Relaxed surfaces of ZnSc2SbI (R-3m)

Miller indices refer to the conventional cell with roughly a = 4.1 Å, c = 52.4 Å. A slab's termination, or an adsorbate's site, needn't be the most stable one. Unless it was free, the lattice is the bulk crystal's, which may come from another functional.

A (0001) slab (2 I, 2 Sb, 4 Sc and 2 Zn atoms), relaxed in RPBE:
10
Lattice="4.2875 0 0 -2.1438 3.7131 0 0 0 27.8404" pbc="T T F"
I 0 0 7.315
Sc 0 2.475 9.148
Sb 2.144 1.238 10.704
Sc 0 0 12.284
Zn 2.144 1.238 13.832
Zn 0 2.475 14.009
Sc 0 0 15.556
Sb 0 2.475 17.136
Sc 2.144 1.238 18.693
I 0 0 20.525

A (0001) slab with OH added as an adsorbate (1 H, 6 I, 1 O, 6 Sb, 12 Sc and 6 Zn atoms), relaxed in RPBE with the first 15 atoms held:
32
Lattice="0 7.4262 0 -6.4313 3.7131 0 0 0 27.8404" pbc="T T F"
I 0 0 6.065
I -2.144 3.713 6.065
I -4.288 7.426 6.065
Sc -4.288 2.475 7.898
Sc 0 2.475 7.898
Sc -2.144 6.189 7.898
Sb -2.144 1.238 9.454
Sb -4.288 4.951 9.454
Sb 0 4.951 9.454
Sc 0 0 11.034
Sc -2.144 3.713 11.034
Sc -4.288 7.426 11.034
Zn -2.144 1.238 12.582
Zn -4.288 4.951 12.582
Zn 0 4.951 12.582
Zn -4.287 2.475 12.739
Zn 0 2.475 12.754
Zn -2.144 6.189 12.753
Sc -0.114 0.066 14.343
Sc -2.029 3.779 14.343
Sc -4.287 7.294 14.343
Sb -4.287 2.475 15.505
Sb 0 2.476 16.072
Sb -2.143 6.189 16.073
Sc -2.453 1.417 17.586
Sc -4.287 4.594 17.585
Sc -6.122 8.843 17.585
O -4.287 2.476 18.347
H -4.287 2.475 19.324
I -0.379 0.22 19.41
I -1.764 3.933 19.41
I -4.287 6.988 19.41

A (0001) slab with OH added as an adsorbate (1 H, 6 I, 1 O, 6 Sb, 12 Sc and 6 Zn atoms), relaxed in RPBE with the first 15 atoms held:
32
Lattice="0 7.4262 0 -6.4313 3.7131 0 0 0 27.8404" pbc="T T F"
I 0 0 6.065
I -2.144 3.713 6.065
I -4.288 7.426 6.065
Sc -4.288 2.475 7.898
Sc 0 2.475 7.898
Sc -2.144 6.189 7.898
Sb -2.144 1.238 9.454
Sb -4.288 4.951 9.454
Sb 0 4.951 9.454
Sc 0 0 11.034
Sc -2.144 3.713 11.034
Sc -4.288 7.426 11.034
Zn -2.144 1.238 12.582
Zn -4.288 4.951 12.582
Zn 0 4.951 12.582
Zn 0 2.499 12.74
Zn -2.123 6.177 12.741
Zn -4.301 9.894 12.777
Sc -0.058 0.12 14.316
Sc -2.151 3.71 14.304
Sc -4.212 7.317 14.316
Sb -4.444 9.812 15.739
Sb -2.028 6.183 15.996
Sb -6.379 6.293 15.993
Sc -2.25 1.52 17.453
Sc -4.097 4.719 17.453
Sc -6.403 8.681 17.862
O -2.883 3.288 18.363
H -2.476 3.522 19.246
I -6.364 4.05 19.214
I -3.963 7.318 19.214
I -0.903 4.43 20.623

A (0001) slab with OH added as an adsorbate (1 H, 6 I, 1 O, 6 Sb, 12 Sc and 6 Zn atoms), relaxed in RPBE with the first 15 atoms held:
32
Lattice="0 7.4262 0 -6.4313 3.7131 0 0 0 27.8404" pbc="T T F"
I 0 0 6.065
I -2.144 3.713 6.065
I -4.288 7.426 6.065
Sc -4.288 2.475 7.898
Sc 0 2.475 7.898
Sc -2.144 6.189 7.898
Sb -2.144 1.238 9.454
Sb -4.288 4.951 9.454
Sb 0 4.951 9.454
Sc 0 0 11.034
Sc -2.144 3.713 11.034
Sc -4.288 7.426 11.034
Zn -2.144 1.238 12.582
Zn -4.288 4.951 12.582
Zn 0 4.951 12.582
Zn -4.288 2.5 12.749
Zn -6.409 6.176 12.754
Zn -2.166 6.176 12.754
Sc -2.069 3.667 14.3
Sc -0.075 7.38 14.3
Sc -4.288 7.517 14.3
Sb -4.288 2.668 15.892
Sb -6.267 6.091 15.883
Sb -2.308 6.091 15.883
Sc 0 4.944 17.235
Sc -2.144 8.657 17.235
Sc -4.288 4.927 18.341
I -1.76 3.47 19.179
I -0.384 7.183 19.179
I -4.288 7.869 19.166
O -4.288 5.006 20.24
H -4.288 4.342 20.943

A (0001) slab with O2H added as an adsorbate (1 H, 6 I, 2 O, 6 Sb, 12 Sc and 6 Zn atoms), relaxed in RPBE with the first 15 atoms held:
33
Lattice="0 7.4262 0 -6.4313 3.7131 0 0 0 27.8404" pbc="T T F"
I 0 0 6.065
I -2.144 3.713 6.065
I -4.288 7.426 6.065
Sc -4.288 2.475 7.898
Sc 0 2.475 7.898
Sc -2.144 6.189 7.898
Sb -2.144 1.238 9.454
Sb -4.288 4.951 9.454
Sb 0 4.951 9.454
Sc 0 0 11.034
Sc -2.144 3.713 11.034
Sc -4.288 7.426 11.034
Zn -2.144 1.238 12.582
Zn -4.288 4.951 12.582
Zn 0 4.951 12.582
Zn -4.287 2.49 12.747
Zn -6.418 6.181 12.747
Zn -2.155 6.182 12.758
Sc -2.101 3.648 14.294
Sc -0.006 7.422 14.312
Sc -4.322 7.496 14.294
Sb -2.208 6.151 15.772
Sb -4.298 2.577 15.93
Sb -6.348 6.129 15.93
Sc -0.1 4.967 17.388
Sc -2.179 8.568 17.388
Sc -4.095 5.062 17.812
I -1.832 3.37 19.207
I -4.428 7.866 19.207
O -4.7 4.712 19.533
I -0.913 6.898 19.484
O -4.58 4.784 20.947
H -5.402 4.312 21.208

A (0001) slab (6 I, 6 Sb, 12 Sc and 6 Zn atoms), relaxed in RPBE with the first 15 atoms held:
30
Lattice="0 7.4262 0 -6.4313 3.7131 0 0 0 27.8404" pbc="T T F"
I 0 0 6.065
I -2.144 3.713 6.065
I -4.288 7.426 6.065
Sc -4.288 2.475 7.898
Sc 0 2.475 7.898
Sc -2.144 6.189 7.898
Sb -2.144 1.238 9.454
Sb -4.288 4.951 9.454
Sb 0 4.951 9.454
Sc 0 0 11.034
Sc -2.144 3.713 11.034
Sc -4.288 7.426 11.034
Zn -2.144 1.238 12.582
Zn -4.288 4.951 12.582
Zn 0 4.951 12.582
Zn -4.288 2.475 12.759
Zn 0 2.475 12.759
Zn -2.144 6.188 12.76
Sc 0 0 14.302
Sc -2.143 3.712 14.301
Sc -4.288 7.427 14.301
Sb -4.287 2.476 15.872
Sb -6.43 6.189 15.871
Sb -2.144 6.188 15.871
Sc -2.143 1.238 17.427
Sc -4.288 4.951 17.43
Sc -6.43 8.664 17.427
I -2.141 3.713 19.259
I -4.286 7.427 19.258
I -0.003 7.424 19.258
